Relaxed crystal structures

CH3NH3GeCl3 (R3m), relaxed in r2SCAN:
{"group": "R3m", "cell": {"a": 7.911, "c": 10.098}, "sites": [["Ge", "3a", 0, 0, 0], ["Cl", "9b", 0.2914, 0.1457, 0.123], ["N", "3a", 0, 0, 0.5891], ["C", "3a", 0, 0, 0.4417], ["H", "9b", -0.1388, -0.0694, 0.628], ["H", "9b", 0.1502, 0.0751, 0.4074]]}

K3Ba(C2)(CN)3 (Amm2), relaxed in r2SCAN:
{"group": "Amm2", "cell": {"a": 5.957, "b": 8.632, "c": 10.684}, "sites": [["K", "2a", 0, 0, 0], ["K", "4e", 0.5, 0.2476, 0.2268], ["Ba", "2a", 0, 0, 0.4928], ["C", "2b", 0.5, 0, 0.4201], ["C", "2b", 0.5, 0, 0.5378], ["C", "2b", 0.5, 0, 0.9331], ["C", "4d", 0, 0.2439, 0.2867], ["N", "2b", 0.5, 0, 0.0426], ["N", "4d", 0, 0.2418, 0.678]]}

K2CS3·2H2O (P1), relaxed in r2SCAN:
{"group": "P1", "cell": {"a": 6.834, "b": 6.461, "c": 6.39, "alpha": 74.4, "beta": 95.38, "gamma": 53.75}, "sites": [["C", "1a", 0, 0, 0], ["S", "1a", 0.2844, -0.0626, 0.07], ["S", "1a", 0.7229, 0.3223, 0.8069], ["S", "1a", 0.9885, 0.736, 0.1224], ["K", "1a", 0.1576, 0.4661, 0.686], ["K", "1a", 0.6225, 0.2644, 0.3044], ["O", "1a", 0.1331, -0.0691, 0.5392], ["H", "1a", 0.2163, -0.0661, 0.6683], ["H", "1a", 0.2242, -0.0783, 0.4289], ["O", "1a", 0.6172, 0.913, 0.652], ["H", "1a", 0.6984, 0.8908, 0.8011], ["H", "1a", 0.6423, 0.7398, 0.6936]]}

K9(CN2)4(N3) (P1), relaxed in r2SCAN:
{"group": "P1", "cell": {"a": 9.203, "b": 9.023, "c": 5.741, "alpha": 96.99, "beta": 107.28, "gamma": 89.85}, "sites": [["N", "1a", 0, 0, 0], ["N", "1a", 0.0966, 0.0226, 0.1881], ["N", "1a", 0.9031, 0.9776, 0.8106], ["C", "1a", 0.384, 0.8148, -0.0017], ["N", "1a", 0.4843, 0.8442, 0.197], ["N", "1a", 0.2842, 0.785, 0.7985], ["C", "1a", 0.7953, 0.6356, -0.0106], ["N", "1a", 0.8896, 0.6792, 0.1885], ["N", "1a", 0.7006, 0.5905, 0.7897], ["C", "1a", 0.2157, 0.4049, 0.0418], ["N", "1a", 0.3218, 0.4432, 0.2306], ["N", "1a", 0.1141, 0.3688, 0.8469], ["C", "1a", 0.5969, 0.2054, 0.0061], ["N", "1a", 0.6898, 0.237, 0.2112], ["N", "1a", 0.5031, 0.1737, 0.8], ["K", "1a", 0.4127, 0.1538, 0.2989], ["K", "1a", 0.7874, 0.9571, 0.2969], ["K", "1a", 0.2012, 0.7208, 0.2811], ["K", "1a", 0.6164, 0.5413, 0.2867], ["K", "1a", 0.5728, 0.8692, 0.7067], ["K", "1a", 0.9946, 0.6325, 0.6749], ["K", "1a", 0.3901, 0.4733, 0.7289], ["K", "1a", 0.8156, 0.3005, 0.7897], ["K", "1a", 0.1955, 0.0884, 0.7035]]}

K9(CN2)4(N3) (P-1), relaxed in r2SCAN:
{"group": "P-1", "cell": {"a": 5.89, "b": 8.944, "c": 9.231, "alpha": 88.01, "beta": 72.53, "gamma": 84.92}, "sites": [["K", "1a", 0, 0, 0], ["K", "2i", 0.2606, 0.1508, 0.5141], ["K", "2i", 0.2927, 0.3472, 0.0882], ["K", "2i", 0.3003, 0.5684, 0.7105], ["K", "2i", 0.3352, 0.8041, 0.2606], ["C", "2i", 0.0197, 0.6877, 0.1031], ["C", "2i", 0.0618, 0.8722, 0.6629], ["N", "1g", 0, 0.5, 0.5], ["N", "2i", 0.1315, 0.0908, 0.2427], ["N", "2i", 0.1806, 0.2774, 0.8087], ["N", "2i", 0.1845, 0.4697, 0.4079], ["N", "2i", 0.22, 0.6574, 0.0132], ["N", "2i", 0.2523, 0.8358, 0.5647]]}

Li9(CN2)4(N3) (I-4), relaxed in r2SCAN:
{"group": "I-4", "cell": {"a": 8.14, "c": 8.942}, "sites": [["N", "2a", 0, 0, 0], ["N", "4e", 0, 0, 0.131], ["C", "8g", 0.21, 0.3899, 0.0085], ["N", "8g", 0.1959, 0.3832, 0.1458], ["N", "8g", 0.2251, 0.3961, 0.8729], ["Li", "2c", 0, 0.5, 0.25], ["Li", "8g", 0.0861, 0.202, 0.2641], ["Li", "8g", 0.2462, 0.8934, 0.2659]]}

K2COS2·2H2O (P1), relaxed in r2SCAN:
{"group": "P1", "cell": {"a": 6.249, "b": 6.471, "c": 6.423, "alpha": 71.46, "beta": 104.25, "gamma": 59.39}, "sites": [["C", "1a", 0, 0, 0], ["S", "1a", 0.3171, -0.0478, 0.0624], ["S", "1a", 0.6687, 0.3401, 0.7837], ["O", "1a", 0.0108, 0.7921, 0.1036], ["K", "1a", 0.0268, 0.495, 0.5178], ["K", "1a", 0.5304, 0.2999, 0.2513], ["O", "1a", 0.0923, 0.0455, 0.4811], ["H", "1a", 0.2212, -0.0565, 0.6619], ["H", "1a", 0.2159, -0.0188, 0.4101], ["O", "1a", 0.7147, 0.8255, 0.6765], ["H", "1a", 0.7858, 0.8287, 0.8279], ["H", "1a", 0.7071, 0.6702, 0.7339]]}

K2COS2·2H2O (C2), relaxed in r2SCAN:
{"group": "I2", "cell": {"a": 8.78, "b": 6.712, "c": 6.751, "beta": 104.81}, "sites": [["C", "2a", 0, 0, 0], ["O", "2a", 0, 0.185, 0], ["S", "4c", 0.0404, 0.866, 0.2322], ["K", "4c", 0.1481, 0.4458, -0.1853], ["O", "4c", -0.1563, 0.2731, 0.5414], ["H", "4c", -0.1047, 0.153, 0.612], ["H", "4c", 0.2381, 0.3012, 0.3881]]}

K2COS2·2H2O (P1), relaxed in r2SCAN:
{"group": "P1", "cell": {"a": 6.676, "b": 5.835, "c": 6.917, "alpha": 77.43, "beta": 97.11, "gamma": 50.72}, "sites": [["C", "1a", 0, 0, 0], ["S", "1a", 0.3086, 0.9098, 0.0735], ["O", "1a", 0.8098, 0.2215, 0.8273], ["S", "1a", 0.9626, 0.7642, 0.1655], ["K", "1a", 0.3176, 0.4346, 0.846], ["K", "1a", 0.6737, 0.2254, 0.4375], ["O", "1a", 0.2226, 0.9136, 0.5291], ["H", "1a", 0.3482, 0.9219, 0.606], ["H", "1a", 0.2464, 0.9262, 0.3913], ["O", "1a", 0.7347, 0.7601, 0.7316], ["H", "1a", 0.7743, 0.7599, 0.8736], ["H", "1a", 0.7793, 0.5568, 0.7601]]}
